Relaxed point defects in Ag5LaF8 (I-4m2)

Each is one defect in a periodic cell, named by the atoms that it adds and removes. Nearby atoms may have rearranged, and its site needn't be the most stable one. Unless it was free, the lattice is the bulk crystal's, which may come from another functional.

Pb in place of one La atom (Ag20F32La3Pb, charge +1), relaxed in r2SCAN:
56
Lattice="0 -7.5719 7.46 7.5719 0 7.46 -7.5719 0 7.46" pbc="T T T"
F -0.004 -1.509 2.59
Ag -0.002 -1.856 5.031
La -3.784 -0.007 5.595
La 3.788 -0.003 5.59
Ag -1.844 -3.8 6.218
Ag 1.84 -3.777 6.22
F -3.758 -2.275 6.374
F 3.764 -2.27 6.362
Ag -0.001 -0.026 7.409
F 0.02 -5.121 7.455
F -0.013 -2.45 7.454
F -5.232 -0.007 7.608
F 2.345 -0.017 7.595
F 5.236 -0.002 7.591
F -2.093 -3.807 8.66
F 2.097 -3.77 8.669
Ag -3.749 -1.942 8.748
Ag 3.764 -1.929 8.763
Pb 0.001 -3.784 9.329
Ag -1.86 -7.555 9.882
Ag 1.847 -7.534 9.906
Ag -1.847 -0.038 9.903
Ag 1.859 -0.024 9.883
F -0.023 -5.886 9.991
F 0.02 -1.693 9.995
F -3.771 -6.139 11.048
F 3.795 -6.124 11.044
F -3.795 -1.434 11.033
F 3.776 -1.456 11.058
Ag -3.756 -3.786 11.246
F -1.339 -3.772 11.201
F 1.331 -3.811 11.207
Ag 3.762 -3.791 11.249
F -6.168 -3.787 11.38
F 6.187 -3.79 11.391
F -1.52 -7.558 12.278
F 1.514 -7.546 12.285
F -1.513 -0.029 12.281
F 1.522 -0.018 12.276
Ag -0.02 -5.637 12.437
Ag 0.015 -1.941 12.437
Ag -1.931 -3.783 13.626
Ag 1.933 -3.796 13.618
F -3.814 -5.302 13.819
F 3.808 -5.312 13.842
F -0.004 -5.179 14.73
F -0.002 -2.398 14.729
F -2.344 -7.562 15.07
F -2.282 -3.784 16.069
F 2.276 -3.79 16.055
Ag -3.824 -5.639 16.203
Ag 3.806 -5.643 16.229
La -0.001 -3.789 16.792
F 0.004 -6.068 17.509
Ag 0.004 -5.719 19.95
Ag 0.002 -7.547 22.327

Pb in place of one La atom (Ag20F32La3Pb, charge -1), relaxed in r2SCAN:
56
Lattice="0 -7.5719 7.46 7.5719 0 7.46 -7.5719 0 7.46" pbc="T T T"
F -0.018 -1.548 2.684
Ag -0.008 -1.87 5.026
La -3.795 -0.003 5.606
La 3.778 0 5.598
Ag -1.856 -3.798 6.164
Ag 1.838 -3.778 6.224
F -3.742 -2.278 6.282
F 3.737 -2.273 6.273
F 0.039 -5.273 7.267
F 0.007 -2.303 7.268
Ag 0.016 -7.567 7.525
Ag 0.007 -0.007 7.523
F 5.167 -0.069 7.619
F -5.133 -0.103 7.66
F -2.31 -3.805 8.495
F 2.329 -3.771 8.6
Ag -3.724 -1.946 8.73
Ag 3.769 -1.912 8.73
Pb -0.009 -3.788 9.343
Ag -1.877 -7.551 9.925
Ag 1.837 -7.51 9.949
Ag -1.857 -0.051 9.931
Ag 1.855 -0.043 9.942
F -0.031 -6.104 10.136
F 0.003 -1.477 10.144
F -3.852 -6.222 11.026
F 3.853 -6.19 11.032
F 3.817 -1.393 11.045
F -3.887 -1.347 11.01
Ag -3.816 -3.786 11.137
Ag 3.742 -3.791 11.156
F -6.132 -3.779 11.31
F 6.096 -3.797 11.292
F -1.526 -3.778 11.393
F 1.423 -3.805 11.433
F -1.531 -7.551 12.371
F 1.5 -7.53 12.404
F -1.525 -0.041 12.372
F 1.505 -0.03 12.403
Ag -0.029 -5.645 12.488
Ag -0.014 -1.932 12.491
Ag -1.939 -3.79 13.632
F -3.853 -5.299 13.732
F 3.811 -5.305 13.746
Ag 1.918 -3.787 13.664
F 0.004 -5.246 14.835
F 0.021 -2.326 14.836
F -2.413 -7.473 15.095
F 2.428 -7.512 15.105
F -2.238 -3.779 15.961
F 2.237 -3.799 16.014
Ag 3.825 -5.654 16.195
Ag -3.825 -5.646 16.183
La -0.012 -3.788 16.799
F -0.001 -6.028 17.602
Ag -0.008 -5.707 19.945

Pb in place of one La atom (Ag40F64La7Pb, atomic moments summing to 1 μB), relaxed in r2SCAN:
112
Lattice="7.5719 7.5719 -7.46 7.5719 7.5719 7.46 7.5719 -7.5719 -7.46" pbc="T T T"
Ag 13.278 0.024 -12.471
F 15.124 1.533 -12.336
Ag 11.347 -3.786 -11.177
F 13.718 3.802 -11.029
F 16.558 3.769 -11.023
F 13.615 0.014 -10.068
Ag 15.129 1.916 -9.947
La 11.351 0.008 -9.325
Ag 9.48 3.787 -8.751
Ag 9.443 -3.772 -8.699
Ag 13.232 3.795 -8.744
Ag 17.057 3.779 -8.743
F 11.344 -2.257 -8.582
F 11.362 2.266 -8.573
F 11.357 5.313 -8.573
F 18.926 5.308 -8.571
F 15.139 2.373 -7.613
F 15.148 5.201 -7.613
Ag 7.575 -7.55 -7.458
Ag 7.571 -0.018 -7.457
Ag 15.146 0.01 -7.472
F 9.932 0.023 -7.312
F 12.76 -0.009 -7.311
F 9.937 7.557 -7.307
F 12.761 7.597 -7.309
F 17.529 7.582 -7.31
F 20.359 7.552 -7.314
F 9.827 3.786 -6.353
F 12.885 3.795 -6.352
F 17.403 3.779 -6.351
F 9.826 -3.765 -6.306
Ag 11.336 -1.918 -6.179
Ag 11.353 1.918 -6.166
Ag 11.343 5.667 -6.166
Ag 18.934 5.657 -6.165
Pb 7.57 -3.786 -5.596
La 7.572 3.787 -5.591
La 15.144 3.787 -5.594
Ag 5.724 -0.046 -5.007
Ag 9.438 -0.023 -5.009
Ag 13.274 -0.004 -5.024
Ag 9.421 7.62 -5.004
Ag 13.264 7.588 -5.024
Ag 17.013 7.578 -5.024
F 7.591 -1.533 -4.872
F 7.57 1.524 -4.836
F 15.151 1.528 -4.837
F 15.136 6.046 -4.836
F 7.576 6.05 -4.835
F 15.144 9.104 -4.837
F 11.378 -1.428 -3.874
F 11.349 1.403 -3.88
F 11.333 6.171 -3.881
F 18.938 6.17 -3.879
F 11.372 8.996 -3.88
F 18.908 8.999 -3.877
Ag 3.803 -3.783 -3.733
Ag 11.336 -3.787 -3.731
Ag 11.366 3.788 -3.718
F 6.155 3.789 -3.586
F 8.988 3.785 -3.585
F 13.729 3.782 -3.575
F 16.557 3.791 -3.574
F 13.718 11.358 -3.59
F 16.573 11.359 -3.59
F 6.051 -0.024 -2.602
F 9.1 -0.012 -2.606
F 13.623 0.005 -2.618
F 9.092 7.599 -2.599
F 13.618 7.574 -2.618
F 16.665 7.57 -2.616
Ag 7.583 -1.914 -2.484
Ag 7.569 1.869 -2.437
Ag 15.152 1.874 -2.445
Ag 7.575 5.705 -2.437
Ag 15.137 5.7 -2.443
Ag 15.143 9.451 -2.438
La 3.785 0 -1.864
La 11.366 -0.006 -1.865
La 11.36 7.575 -1.865
Ag 5.654 3.785 -1.293
Ag 9.49 3.79 -1.293
Ag 13.235 11.36 -1.293
Ag 13.274 3.774 -1.244
F 3.761 2.267 -1.128
F 11.371 2.258 -1.121
F 11.384 5.307 -1.128
F 11.36 9.833 -1.11
F 15.164 2.367 -0.163
F 15.132 5.208 -0.161
F 7.574 2.37 -0.145
F 7.569 5.204 -0.144
F 15.143 9.932 -0.14
F 15.144 12.788 -0.14
Ag 7.571 -0.008 -0.011
F 9.956 7.549 0.152
F 12.781 7.588 0.151
F 5.309 3.784 1.106
F 9.835 3.79 1.106
F 12.892 3.769 1.141
F 12.888 11.36 1.107
Ag 3.74 1.938 1.277
Ag 11.383 1.922 1.281
Ag 11.405 5.635 1.276
Ag 11.373 9.479 1.296
La 7.572 3.787 1.86
Ag 9.451 7.558 2.436
F 7.571 6.042 2.624
F 11.342 6.152 3.578
F 11.381 8.976 3.58
F 9.098 7.571 4.843
Ag 7.571 5.695 5.022
